Relaxed surfaces of Li3GaIn2Te6 (I-42d)

Miller indices refer to the conventional cell with roughly a = 6.5 Å, c = 37.2 Å. A slab's termination, or an adsorbate's site, needn't be the most stable one. Unless it was free, the lattice is the bulk crystal's, which may come from another functional.

A (110) slab (6 Ga, 12 In, 18 Li and 36 Te atoms), relaxed in r2SCAN:
72
Lattice="9.1197 0 0 -4.5599 18.6272 0 0 0 25.91" pbc="T T F"
Te 2.167 1.444 6.904
Te 6.879 7.853 6.871
Te 2.343 14.1 6.856
Te 6.969 1.482 7.179
Te -2.231 14.009 7.197
Te 2.256 7.93 7.302
Li 4.475 0.169 7.646
Li 4.469 12.625 7.622
Li -0.099 6.422 7.668
Ga 0.122 0.399 7.822
In 4.691 6.69 7.81
In 0.214 12.835 7.798
Li 2.246 2.845 9.284
Li 6.854 9.171 9.3
Li 2.306 15.388 9.289
In 6.786 2.979 9.537
Te 4.444 4.538 9.536
Ga 2.248 9.275 9.544
In -2.301 15.529 9.539
Te 4.475 17.089 9.523
Te 0.016 4.507 9.614
Te 0.037 10.726 9.588
Te 4.482 10.679 9.556
Te 0.063 17.031 9.722
Te 2.378 1.39 11.716
Te 2.298 7.781 11.725
Te 2.29 13.918 11.713
Li 4.548 6.157 11.814
Te 6.811 7.789 11.799
Li 0 12.351 11.848
Te -2.28 13.909 11.838
Te 6.728 1.395 11.865
In -0.01 6.176 11.875
In 4.561 12.274 11.87
Ga -0.011 18.529 11.891
Li 4.55 18.583 11.873
In 2.281 2.961 14.04
Ga 6.829 9.215 14.019
Li 2.27 9.27 14.037
Te -0.112 10.708 14.045
In 2.27 15.49 14.035
Li 6.84 3.037 14.062
Te 4.56 4.596 14.072
Li -2.292 15.47 14.096
Te -0.029 17.103 14.111
Te 0.01 4.604 14.197
Te 4.658 10.704 14.194
Te 4.578 17.094 14.185
Te 6.903 7.717 16.188
Te 6.877 1.412 16.322
Te 2.296 13.82 16.297
Te 2.202 1.365 16.354
In 4.539 6.215 16.371
Te 2.195 7.776 16.387
In -0.054 12.293 16.373
Te -2.395 13.852 16.374
Ga 4.528 18.588 16.366
Li 0.026 6.075 16.621
Li 4.526 12.158 16.626
Li 0.015 18.484 16.61
In 7.053 3.521 18.112
Ga 2.401 9.713 18.088
In -2.149 16.004 18.1
Li 2.181 15.735 18.242
Li 2.189 3.311 18.288
Li 6.755 9.482 18.264
Te 4.536 17.244 18.608
Te 4.609 4.695 18.713
Te 0.129 10.796 18.731
Te 4.447 10.757 19.006
Te 0.039 17.166 19.039
Te 0.063 4.786 19.054

A (103) slab (4 Ga, 8 In, 12 Li and 24 Te atoms), relaxed in r2SCAN with the first 18 atoms held:
48
Lattice="6.4486 0 0 -3.2243 20.989 0 0 0 25.0935" pbc="T T F"
Li 0 1.252 10.752
Li 3.224 8.266 10.761
Li 0 15.279 10.77
Te -1.581 20.099 11.356
Te 1.596 13.141 11.476
Te 4.868 6.184 11.597
Li 3.224 4.041 12.2
Li 0 11.004 12.183
Li 3.224 18.017 12.192
Te 4.836 1.911 12.893
Te 1.523 8.806 12.893
Te -1.523 15.962 12.976
Ga 0 6.78 13.622
In 0 20.716 13.593
In 3.224 13.832 13.652
Te 1.581 4.78 14.3
Te -1.596 11.655 14.338
Te 1.581 18.531 14.376
Te 4.781 5.042 7.176
Te 1.474 11.904 7.204
Te -1.476 19.101 7.237
Te 1.681 7.794 8.409
Te -1.484 14.67 8.402
Te 4.916 0.532 8.482
In 3.658 2.965 8.51
Ga 0.435 10.02 8.537
In 3.675 17.086 8.523
In 3.234 12.641 9.234
In -0.012 5.742 9.293
Ga 0.014 19.666 9.283
Te 4.829 10.393 10.025
Te 1.501 3.464 10.129
Te 1.461 17.537 10.087
In 3.118 9.55 15.1
Ga -0.085 16.587 15.119
In -0.111 2.67 15.151
Te 1.534 0.411 15.747
Te 4.88 7.369 15.661
Te 1.464 14.488 15.751
Li 3.55 5.046 16.223
Li 0.36 12.012 16.243
Li -2.854 18.969 16.186
Li 3.341 1.497 17.347
Li 0.098 8.544 17.35
Li 3.31 15.563 17.307
Te -1.151 17.235 17.36
Te 5.17 3.326 17.538
Te 2.019 10.279 17.506

A (105) slab (6 Ga, 12 In, 18 Li and 36 Te atoms), relaxed in r2SCAN with the first 30 atoms held:
72
Lattice="6.4486 0 0 -3.2243 24.6349 0 0 0 28.7894" pbc="T T F"
Li 3.224 7.042 11.448
Te 4.868 4.823 11.778
Li 3.224 2.599 11.867
Te 4.836 0.366 12.046
In 0 22.714 12.22
Te 1.581 20.407 12.473
Ga 0 18.305 12.667
Te 1.523 16.164 12.906
Li 0 13.862 13.086
Te 1.596 11.618 13.277
Li 0 9.375 13.468
Te 1.523 7.073 13.648
Ga 0 4.932 13.886
Te 1.581 2.83 14.081
In 0 0.523 14.334
Te -1.612 22.871 14.508
Li 3.224 20.638 14.687
Te -1.581 18.414 14.776
Li 3.224 16.195 15.105
Te -1.523 14.013 15.391
In 3.224 11.785 15.553
Te 4.852 9.508 15.715
In 3.224 7.232 15.877
Te 4.926 5.003 16.039
Li 3.224 2.822 16.324
Te 4.868 0.603 16.654
Li 0 23.014 16.743
Te 1.612 20.781 16.922
In 0 18.494 17.096
Te 1.581 16.187 17.349
Te 4.788 4.662 7.214
Te 1.555 24.591 7.382
Te 1.683 20.426 7.701
In 3.635 2.36 8.065
Te 1.885 15.88 8.11
Ga 0.446 22.447 8.37
Li 0.387 18.096 8.525
Te 1.626 11.292 8.718
Li 0.308 13.831 8.858
Te 1.683 7.102 9.032
In -0.008 4.904 9.437
Li 6.4 0.186 9.695
Te 1.477 2.48 9.747
Ga 0.428 9.241 9.655
Te -1.611 22.639 9.92
Li 3.125 20.321 10.094
In 3.082 16.072 10.533
Te -1.53 18.248 10.528
Te -1.581 13.855 10.855
In 3.247 11.644 11.007
Te 4.847 9.269 11.203
Ga -0.08 14.105 17.647
Te 1.532 11.962 17.77
Te 1.533 7.404 18.125
Li -0.121 9.785 18.112
Te 1.451 2.856 18.45
Li -0.046 5.185 18.444
Ga 0.044 0.586 18.746
Te -1.626 23.158 18.951
Li 3.533 16.098 19.252
In 3.08 20.896 19.306
Te -1.694 18.611 19.365
Li 3.62 12.06 19.602
In 3.663 7.69 19.847
Te -1.194 14.179 19.932
In 3.643 3.002 20.077
Te 4.997 9.851 20.553
Te 4.853 5.341 20.808
Li 0.355 23.176 20.881
Te 5.104 0.862 20.974
Li 0.039 19.422 21.21
Te 1.912 21.153 21.761

A (106) slab (10 Ga, 20 In, 30 Li and 60 Te atoms), relaxed in r2SCAN:
120
Lattice="6.4486 0 0 0 53.7116 0 0 0 23.5388" pbc="T T F"
Te 1.676 2.194 6.906
Te 1.772 20.108 6.941
Te 1.676 42.415 6.932
Te 1.73 6.809 6.955
Te 1.594 24.741 7.03
Te 1.443 28.86 7.133
Te 1.531 46.893 7.056
Te 1.469 11.254 7.165
Te 1.535 15.461 7.226
Te 1.862 37.895 7.19
Te 1.785 51.384 7.242
Te 1.624 33.418 7.32
Li 0.237 0.012 7.455
Li 0.334 4.476 7.478
Li 0.233 17.981 7.512
Li 0.331 22.328 7.511
Li 0.326 40.098 7.576
Li 0.222 35.833 7.656
In 0.335 44.492 7.869
In 0.347 8.812 7.993
Ga 0.318 13.357 8.027
Ga 0.335 26.646 7.963
In 0.335 49.172 7.978
In 0.295 31.151 8.098
In 2.997 2.14 9.261
In 3.016 20.138 9.342
Te 4.705 4.407 9.353
Li 3.008 6.592 9.397
Li 3.023 24.466 9.404
Ga 3.043 37.933 9.427
Te 4.641 40.069 9.383
Li 3.005 42.314 9.36
Li 3.097 46.866 9.421
Te 4.727 53.567 9.386
Li 3.091 11.037 9.509
In 3.197 15.65 9.502
Te 4.789 17.897 9.497
Te 4.814 22.333 9.471
Li 3.088 28.89 9.453
Ga 3.202 51.473 9.465
Te 4.761 13.272 9.598
Te 4.763 26.723 9.552
Te 4.748 35.856 9.602
Te 4.671 44.631 9.617
Te 4.606 49.196 9.63
In 3.17 33.594 9.668
Te 4.725 8.835 9.799
Te 4.637 31.16 9.829
Li 6.399 53.615 11.544
In 6.318 4.365 11.615
Ga 6.314 22.225 11.607
In 6.314 40.086 11.604
Te 1.574 51.324 11.55
Te 1.572 2.125 11.74
Li 6.412 17.809 11.687
Te 1.468 20.119 11.745
Te 1.639 37.889 11.725
Te 1.476 6.675 11.768
Te 1.468 10.874 11.794
Te 1.537 15.497 11.769
Te 1.476 24.318 11.771
Te 1.572 28.868 11.799
Li 6.414 35.685 11.762
Te 1.529 42.352 11.769
Te 1.639 46.815 11.813
Li 6.414 49.019 11.777
Ga 6.314 8.768 11.932
Li 6.412 13.184 11.852
In 6.318 26.628 11.924
In 6.314 44.618 11.934
Li 6.399 31.09 11.995
Te 1.574 33.381 11.989
Te 4.725 22.158 13.74
Te 4.637 53.545 13.709
Te 4.761 17.721 13.94
Te 4.606 35.508 13.909
Te 4.671 40.074 13.922
Te 4.748 48.849 13.937
In 3.17 51.111 13.871
Te 4.763 4.27 13.986
Te 4.789 13.096 14.041
In 3.197 15.343 14.037
Li 3.091 19.956 14.03
Li 3.088 2.103 14.086
Li 3.023 6.528 14.134
Te 4.814 8.66 14.067
Li 3.008 24.401 14.142
Ga 3.202 33.232 14.074
Li 3.097 37.838 14.118
Ga 3.043 46.771 14.112
In 3.016 10.855 14.197
Te 4.705 26.586 14.186
Te 4.727 31.138 14.153
Li 3.005 42.391 14.178
Te 4.641 44.636 14.156
In 2.997 28.853 14.278
In 0.295 53.554 15.441
Ga 0.318 17.636 15.512
In 0.347 22.181 15.546
Ga 0.335 4.347 15.576
In 0.335 35.532 15.56
In 0.335 40.213 15.669
Li 0.222 48.871 15.883
Li 0.331 8.665 16.028
Li 0.233 13.012 16.027
Li 0.326 44.607 15.963
Li 0.334 26.517 16.061
Li 0.237 30.981 16.083
Te 1.624 51.286 16.219
Te 1.535 15.532 16.313
Te 1.785 33.321 16.297
Te 1.862 46.81 16.349
Te 1.443 2.133 16.405
Te 1.469 19.739 16.374
Te 1.594 6.252 16.508
Te 1.531 37.812 16.483
Te 1.772 10.885 16.598
Te 1.73 24.184 16.584
Te 1.676 28.799 16.633
Te 1.676 42.29 16.607
